Relaxed structures: F-43m GaSb(110) on Fddd Sc2Se3(001)

3 cells of GaSb(110) on 2 of Sc2Se3(001), with [1-1-2] along [100]; the film is strained by +2.8% and +2.4% in the plane and −1.3% along its normal. The learned potential PET-MAD placed the film on the substrate, for up to three pairs of terminations. DFT then relaxed up to 6 Å on each side of the interface, with the rest of the substrate held and the rest of the film rigid, and the same atoms of each slab alone.

The strained slab of F-43m GaSb(110) alone (33 Ga and 33 Sb atoms), relaxed in r2SCAN+rVV10:
66
Lattice="-4.448 6.2713 0 -8.8421 -6.2713 0 0 0 35.84" pbc="T T F"
Sb -8.28 -1.867 7.058
Sb -3.85 -1.866 7.058
Sb -3.868 4.406 7.057
Ga -10.495 -3.133 7.8
Ga -6.064 -3.133 7.801
Ga -6.082 3.138 7.801
Ga -12.712 -0.472 9.337
Ga -8.282 -0.473 9.338
Ga -3.852 -0.473 9.337
Sb -10.5 1.062 9.414
Sb -6.071 1.062 9.414
Sb -1.641 1.062 9.414
Ga -10.492 -3.568 11.533
Ga -6.061 -3.568 11.533
Sb -8.281 -2.02 11.514
Sb -3.851 -2.02 11.514
Ga -6.079 2.703 11.534
Sb -3.869 4.252 11.513
Ga -12.717 -0.438 13.657
Ga -8.287 -0.438 13.657
Ga -3.857 -0.438 13.657
Sb -10.504 1.1 13.656
Sb -6.074 1.1 13.656
Sb -1.644 1.1 13.656
Ga -10.493 -3.573 15.788
Ga -6.063 -3.573 15.788
Sb -8.28 -2.035 15.788
Sb -3.85 -2.035 15.788
Ga -6.081 2.698 15.788
Sb -3.868 4.236 15.788
Ga -12.717 -0.438 17.92
Ga -8.287 -0.438 17.92
Ga -3.857 -0.438 17.92
Sb -10.504 1.1 17.92
Sb -6.074 1.1 17.92
Sb -1.644 1.1 17.92
Ga -10.493 -3.573 20.052
Ga -6.063 -3.573 20.052
Sb -8.28 -2.035 20.052
Sb -3.85 -2.035 20.052
Ga -6.081 2.698 20.052
Sb -3.868 4.236 20.052
Ga -12.717 -0.438 22.184
Ga -8.287 -0.438 22.184
Ga -3.857 -0.438 22.184
Sb -10.504 1.1 22.183
Sb -6.074 1.1 22.183
Sb -1.644 1.1 22.183
Ga -10.49 -3.565 24.31
Ga -6.06 -3.565 24.31
Sb -8.277 -2.016 24.327
Sb -3.848 -2.016 24.327
Ga -6.078 2.706 24.31
Sb -3.865 4.255 24.327
Sb -10.5 1.074 26.431
Sb -6.07 1.074 26.431
Sb -1.64 1.074 26.431
Ga -12.713 -0.463 26.524
Ga -8.283 -0.463 26.524
Ga -3.853 -0.463 26.524
Ga -10.498 -3.124 28.05
Ga -6.068 -3.124 28.05
Ga -6.086 3.147 28.05
Sb -8.282 -1.855 28.804
Sb -3.852 -1.855 28.804
Sb -3.87 4.416 28.804
